Relaxed surfaces of SmCuO2 (R-3m)

Miller indices refer to the conventional cell with roughly a = 3.7 Å, c = 17.1 Å. A slab's termination, or an adsorbate's site, needn't be the most stable one. Unless it was free, the lattice is the bulk crystal's, which may come from another functional.

A (01-12) slab (3 Cu, 6 O and 3 Sm atoms), relaxed in r2SCAN:
12
Lattice="3.6638 0 0 0 6.0501 0 0 0 22.665" pbc="T T F"
O 0 0.201 7.884
Cu 0 1.889 8.481
Sm 1.832 5.084 8.454
O 0 3.615 8.992
O 1.832 5.169 10.705
Cu 1.832 0.806 11.332
Sm 0 3.831 11.332
O 1.832 2.493 11.96
O 0 4.048 13.673
Sm 1.832 2.579 14.211
Cu 0 5.774 14.184
O 0 1.412 14.781

A (01-12) slab with CO added as an adsorbate (1 C, 6 Cu, 13 O and 6 Sm atoms), relaxed in r2SCAN with the first 14 atoms held:
26
Lattice="3.6638 6.0501 0 -3.6638 6.0501 0 0 0 22.665" pbc="T T F"
O 0 0.201 6.634
O 0 6.251 6.634
Cu 0 1.889 7.231
Sm -1.832 5.084 7.204
Sm 1.832 5.084 7.204
Cu 0 7.939 7.231
O 0 3.615 7.742
O 0 9.665 7.742
O -1.832 5.169 9.455
O 1.832 5.169 9.455
Sm 0 3.831 10.082
Cu -1.832 6.856 10.082
Cu 1.832 6.856 10.082
Sm 0 9.881 10.082
O -1.832 8.54 10.702
O 1.832 8.545 10.742
O 0.046 4.07 12.409
O -0.046 10.12 12.409
Sm -1.832 8.618 12.947
Cu -0.002 5.782 12.967
Sm 1.832 8.728 13.029
Cu 0.003 11.832 12.968
O -0.019 1.43 13.539
O 0.02 7.48 13.539
C -1.831 4.786 14.928
O -1.83 5.488 15.817

A (01-12) slab (6 Cu, 12 O and 6 Sm atoms), relaxed in r2SCAN with the first 14 atoms held:
24
Lattice="3.6638 6.0501 0 -3.6638 6.0501 0 0 0 22.665" pbc="T T F"
O 0 0.201 6.634
O 0 6.251 6.634
Cu 0 1.889 7.231
Sm -1.832 5.084 7.204
Sm 1.832 5.084 7.204
Cu 0 7.939 7.231
O 0 3.615 7.742
O 0 9.665 7.742
O -1.832 5.169 9.455
O 1.832 5.169 9.455
Sm 0 3.831 10.082
Cu -1.832 6.856 10.082
Cu 1.832 6.856 10.082
Sm 0 9.881 10.082
O -1.832 8.543 10.71
O 1.832 8.543 10.71
O 0 4.046 12.424
O 0 10.096 12.424
Cu 0 5.773 12.932
Cu 0 11.823 12.932
Sm -1.832 8.627 12.96
Sm 1.832 8.627 12.96
O 0 1.411 13.535
O 0 7.461 13.535
